Relaxed surfaces of TaSbFe (F-43m)

Miller indices refer to the conventional cell with roughly a = 5.9 Å. A slab's termination, or an adsorbate's site, needn't be the most stable one. Unless it was free, the lattice is the bulk crystal's, which may come from another functional.

A (110) slab (4 Fe, 4 Sb and 4 Ta atoms), relaxed in RPBE:
12
Lattice="4.2357 0 0 0 5.9901 0 0 0 21.2535" pbc="T T F"
Sb 0 3.08 7.241
Ta 0 0.01 7.592
Fe 2.118 1.446 7.594
Ta 2.118 2.959 9.473
Fe 0 4.517 9.528
Sb 2.118 5.959 9.656
Sb 0 2.964 11.598
Fe 2.118 1.522 11.726
Ta 0 5.954 11.78
Ta 2.118 3.005 13.661
Fe 0 4.441 13.659
Sb 2.118 0.085 14.013

A (110) slab with H added as an adsorbate (8 Fe, 1 H, 8 Sb and 8 Ta atoms), relaxed in RPBE with the first 12 atoms held:
25
Lattice="4.2357 5.9901 0 -4.2357 5.9901 0 0 0 21.2535" pbc="T T F"
Sb 0 3.08 5.991
Sb 0 9.07 5.991
Ta 0 0.01 6.342
Ta 0 6 6.342
Fe -2.118 7.436 6.344
Fe 2.118 7.436 6.344
Ta -2.118 8.949 8.223
Ta 2.118 8.949 8.223
Fe 0 4.517 8.278
Fe 0 10.507 8.278
Sb -2.118 5.959 8.406
Sb 2.118 5.959 8.406
Sb -0.003 2.976 10.34
Sb 0.004 8.958 10.364
Ta -0.003 5.981 10.516
Fe -2.121 7.51 10.464
Fe 2.122 7.509 10.475
Ta 0.002 11.942 10.526
Ta 2.115 2.993 12.427
Ta 2.116 8.982 12.439
Fe 0.012 10.429 12.427
Fe -0.018 4.396 12.457
Sb -2.091 6.049 12.727
Sb 2.099 6.043 12.742
H 0.32 3.08 13.413

A (110) slab with H added as an adsorbate (8 Fe, 1 H, 8 Sb and 8 Ta atoms), relaxed in RPBE with the first 12 atoms held:
25
Lattice="4.2357 5.9901 0 -4.2357 5.9901 0 0 0 21.2535" pbc="T T F"
Sb 0 3.08 5.991
Sb 0 9.07 5.991
Ta 0 0.01 6.342
Ta 0 6 6.342
Fe -2.118 7.436 6.344
Fe 2.118 7.436 6.344
Ta -2.118 8.949 8.223
Ta 2.118 8.949 8.223
Fe 0 4.517 8.278
Fe 0 10.507 8.278
Sb -2.118 5.959 8.406
Sb 2.118 5.959 8.406
Sb 0 2.976 10.33
Sb 0 8.956 10.373
Ta 0 5.983 10.512
Fe -2.125 7.508 10.473
Fe 2.125 7.508 10.473
Ta 0 11.939 10.53
Ta -2.102 2.984 12.438
Ta 2.102 2.984 12.438
Fe 0 4.4 12.444
Fe 0 10.42 12.434
Sb -2.096 6.038 12.735
Sb 2.096 6.038 12.735
H 0 3.008 13.338
